Relaxed structures: P-4m2 AlGaAs2(112) [zincblende (110)] on P21/c SrNb2O6(010)

2 cells of AlGaAs2(112) on 1 of SrNb2O6(010), with [11-1] along [100]; the film is strained by −2.6% and −4.0% in the plane and +2.0% along its normal. The learned potential PET-MAD placed the film on the substrate, for up to three pairs of terminations. DFT then relaxed up to 6 Å on each side of the interface, with the rest of the substrate held and the rest of the film rigid, and the same atoms of each slab alone.

The interface (22 Al, 44 As, 22 Ga, 28 Nb, 84 O and 14 Sr atoms), relaxed in r2SCAN+rVV10:
214
Lattice="7.6884 0 0 0.068 11.0025 0 0 0 56" pbc="T T F"
O 0.099 0.201 7.165
O 3.734 0.201 7.17
O 5.832 9.204 7.511
O 0.255 3.302 7.612
O 3.609 3.3 7.6
O 1.987 9.255 8.054
Nb 4.014 9.541 8.162
Nb 7.737 9.536 8.167
Nb 0.029 1.71 8.383
Nb 3.827 1.713 8.38
Sr 5.801 6.055 8.389
O 5.772 1.583 8.491
Sr 1.95 4.874 8.63
O 1.931 1.407 8.973
O 4.091 7.686 8.96
O 7.527 7.682 8.955
O 4.181 10.475 9.69
O 7.539 10.477 9.688
O 4.127 5.146 9.848
O 7.457 5.14 9.857
O 1.95 6.826 10.347
O 4.099 2.285 10.379
O 7.466 2.269 10.387
Nb 3.752 7.103 10.88
Nb 7.729 7.112 10.901
Sr 2.001 10.733 10.944
O 1.949 3.935 10.969
O 5.804 7.087 11.065
Sr 5.778 0.515 11.268
Nb 0.078 3.896 11.274
Nb 4.008 3.913 11.302
O 5.802 4.04 11.893
O 0.438 8.676 11.865
O 3.497 8.668 11.883
O 0.259 5.815 12.314
O 3.66 5.803 12.314
O 0.265 0.287 12.682
O 3.586 0.286 12.677
O 0.396 3.179 13.149
O 3.467 3.17 13.12
O 5.842 9.581 13.108
O 5.764 1.617 13.719
Sr 5.804 5.926 13.706
Nb 4.077 9.429 13.711
Nb 0.148 9.415 13.751
Nb 3.679 1.573 14.097
Nb 7.609 1.587 14.057
Sr 1.952 5.076 14.102
O 1.992 9.386 14.089
O 1.915 1.422 14.7
O 4.289 7.832 14.688
O 7.36 7.824 14.659
O 4.171 10.717 15.132
O 7.491 10.716 15.126
O 4.137 5.216 15.47
O 7.457 5.214 15.475
O 4.255 2.331 15.913
O 7.326 2.322 15.942
O 1.949 6.923 15.902
O 1.958 3.885 16.512
Nb 3.713 7.074 16.504
Nb 7.643 7.088 16.544
Sr 1.986 10.578 16.499
Sr 5.77 0.425 16.895
Nb 0.114 3.914 16.851
Nb 4.043 3.928 16.89
O 5.798 7.118 16.882
O 5.808 4.079 17.493
O 0.43 8.68 17.452
O 3.501 8.671 17.481
O 0.299 5.788 17.919
O 3.62 5.787 17.925
O 0.265 0.287 18.268
O 3.586 0.286 18.263
O 0.396 3.179 18.735
O 3.467 3.17 18.706
O 5.842 9.581 18.695
O 5.764 1.617 19.305
Sr 5.804 5.926 19.292
Nb 0.148 9.415 19.337
Nb 4.077 9.429 19.297
Nb 7.609 1.587 19.644
Nb 3.679 1.573 19.683
Sr 1.952 5.076 19.688
O 1.992 9.386 19.675
O 7.36 7.824 20.245
O 1.915 1.422 20.286
O 4.289 7.832 20.275
O 4.171 10.717 20.718
O 7.491 10.716 20.712
O 4.122 5.237 21.08
O 7.476 5.227 21.089
O 4.255 2.345 21.504
O 7.329 2.342 21.531
O 1.95 6.958 21.522
O 1.965 3.851 22.091
Nb 3.738 7.044 22.068
Nb 7.63 7.053 22.111
Sr 1.978 10.526 22.066
Sr 5.75 0.42 22.437
Nb 0.145 3.903 22.498
Nb 4.018 3.916 22.534
O 5.801 7.062 22.508
O 0.322 8.737 22.946
O 3.622 8.723 22.964
O 5.802 4.122 23.057
O 0.346 5.804 23.538
O 3.589 5.801 23.546
O 0.209 0.389 23.784
O 3.565 0.387 23.777
O 0.275 3.175 24.344
O 3.582 3.154 24.326
O 5.831 9.656 24.344
Sr 5.818 5.883 24.858
O 1.976 9.29 24.913
Nb 3.986 9.314 24.875
Nb 7.731 9.304 24.862
Nb 3.674 1.489 25.221
Nb 7.676 1.511 25.197
O 5.756 1.623 25.218
Sr 1.986 6.461 25.421
O 4.163 7.659 25.546
O 7.495 7.654 25.525
O 1.889 1.523 25.852
O 4.044 10.727 26.285
O 7.627 10.741 26.329
As 5.844 3.77 27.841
As 2.025 3.881 27.864
As 1.975 8.745 28.067
As 5.878 8.688 28.131
Al 7.739 10.188 28.057
Ga 3.959 10.087 28.183
Al 0.051 4.939 28.719
Ga 3.974 4.975 28.732
As 0.076 0.89 29.924
As 3.866 0.903 29.932
Al 1.97 2.41 29.949
Ga 5.826 2.325 29.99
Al 1.992 7.902 30.275
Ga 5.869 7.938 30.353
As 0.074 6.483 30.489
As 3.94 6.519 30.497
As 1.992 3.565 32.167
As 5.824 3.574 32.16
Ga 0.124 10.719 32.157
Al 3.933 10.741 32.155
Al 3.905 5.005 32.343
As 2.036 9.267 32.274
As 5.861 9.32 32.309
Ga 0.072 4.991 32.354
As 3.909 0.937 34.291
As 0.045 0.952 34.283
Ga 1.985 2.364 34.291
Al 5.82 2.38 34.283
As 3.942 6.438 34.291
As 0.079 6.453 34.283
Ga 2.019 7.865 34.291
Al 5.854 7.881 34.283
As 1.977 3.702 36.325
As 5.841 3.688 36.333
Al 0.064 5.131 36.325
Ga 3.917 5.114 36.333
As 2.011 9.204 36.325
As 5.875 9.189 36.333
Al 0.098 10.632 36.325
Ga 3.951 10.615 36.333
As 0.05 0.937 38.375
As 3.875 0.952 38.366
Al 1.962 2.38 38.367
Ga 5.815 2.364 38.375
As 0.084 6.438 38.375
As 3.909 6.453 38.366
Al 1.996 7.881 38.367
Ga 5.849 7.865 38.375
As 1.982 3.688 40.416
As 5.807 3.702 40.408
Ga 0.059 5.114 40.416
Al 3.894 5.131 40.408
As 2.016 9.189 40.416
As 5.841 9.204 40.408
Ga 0.093 10.615 40.416
Al 3.928 10.632 40.408
As 0.016 0.952 42.45
Al 5.792 2.38 42.45
As 0.05 6.453 42.45
Al 5.826 7.881 42.45
As 3.88 0.937 42.458
Ga 1.957 2.364 42.458
As 3.914 6.438 42.458
Ga 1.991 7.865 42.458
As 1.958 3.663 44.522
As 5.823 3.668 44.513
Al 0.052 5.114 44.463
Ga 3.892 5.092 44.47
As 1.992 9.164 44.522
As 5.857 9.169 44.513
Al 0.086 10.615 44.463
Ga 3.926 10.593 44.47
As 3.868 0.938 46.501
As 0.04 0.953 46.49
As 3.902 6.44 46.501
As 0.074 6.454 46.49
Al 1.966 2.394 46.647
Ga 5.793 2.382 46.628
Al 2 7.895 46.647
Ga 5.827 7.883 46.628
Ga 0.04 4.689 48.115
Al 3.905 4.684 48.139
Ga 0.074 10.19 48.115
Al 3.939 10.185 48.139
As 1.964 3.497 48.839
As 5.823 3.471 48.846
As 1.998 8.998 48.839
As 5.857 8.972 48.846

The strained slab of P-4m2 AlGaAs2(112) [zincblende (110)] alone (22 Al, 44 As and 22 Ga atoms), relaxed in r2SCAN+rVV10:
88
Lattice="7.6884 0 0 0.068 11.0025 0 0 0 34.56" pbc="T T F"
As 5.816 3.536 6.79
As 1.978 3.557 6.793
As 5.85 9.036 6.79
As 2.011 9.058 6.793
Al 0.047 4.754 7.505
Ga 3.907 4.756 7.512
Al 0.081 10.255 7.505
Ga 3.941 10.257 7.512
Ga 5.813 2.447 9.012
Al 1.956 2.46 8.993
Ga 5.847 7.948 9.012
Al 1.99 7.961 8.994
As 0.043 1 9.146
As 3.876 1.013 9.145
As 0.077 6.501 9.146
As 3.91 6.514 9.145
As 1.985 3.715 11.122
As 5.815 3.73 11.121
As 2.019 9.216 11.122
As 5.849 9.231 11.121
Ga 0.063 5.156 11.185
Al 3.898 5.171 11.178
Ga 0.097 10.657 11.185
Al 3.932 10.673 11.177
As 0.035 1.01 13.192
As 3.898 0.995 13.201
Ga 1.975 2.421 13.201
Al 5.81 2.438 13.192
As 0.069 6.511 13.192
As 3.932 6.496 13.201
Ga 2.009 7.923 13.201
Al 5.844 7.939 13.192
As 5.83 3.745 15.242
As 1.967 3.76 15.234
Al 0.054 5.188 15.234
Ga 3.907 5.172 15.242
As 5.864 9.246 15.242
As 2.001 9.261 15.234
Al 0.088 10.69 15.234
Ga 3.941 10.673 15.242
As 0.04 0.995 17.284
As 3.865 1.01 17.276
Al 1.952 2.438 17.276
Ga 5.805 2.421 17.284
As 0.074 6.496 17.284
As 3.899 6.511 17.276
Al 1.986 7.939 17.276
Ga 5.839 7.923 17.284
As 1.972 3.745 19.326
As 5.797 3.76 19.318
Ga 0.049 5.172 19.326
Al 3.884 5.188 19.318
As 2.006 9.246 19.326
As 5.831 9.261 19.318
Ga 0.083 10.673 19.326
Al 3.918 10.69 19.318
As 0.006 1.01 21.359
As 3.87 0.995 21.368
Ga 1.947 2.421 21.368
Al 5.782 2.438 21.359
As 0.04 6.511 21.359
As 3.904 6.496 21.368
Ga 1.981 7.923 21.368
Al 5.816 7.939 21.359
As 1.948 3.721 23.432
As 5.813 3.726 23.422
Ga 3.882 5.15 23.379
Al 0.042 5.172 23.372
As 1.982 9.222 23.432
As 5.847 9.227 23.422
Al 0.076 10.673 23.372
Ga 3.916 10.651 23.379
As 0.03 1.011 25.4
As 3.857 0.996 25.41
As 0.064 6.512 25.4
As 3.891 6.497 25.41
Ga 5.783 2.44 25.538
Ga 5.817 7.941 25.538
Al 1.956 2.452 25.556
Al 1.99 7.953 25.556
Ga 0.03 4.747 27.025
Al 3.895 4.742 27.049
Ga 0.064 10.248 27.025
Al 3.929 10.243 27.049
As 1.954 3.554 27.748
As 1.988 9.056 27.748
As 5.813 3.529 27.756
As 5.847 9.03 27.756
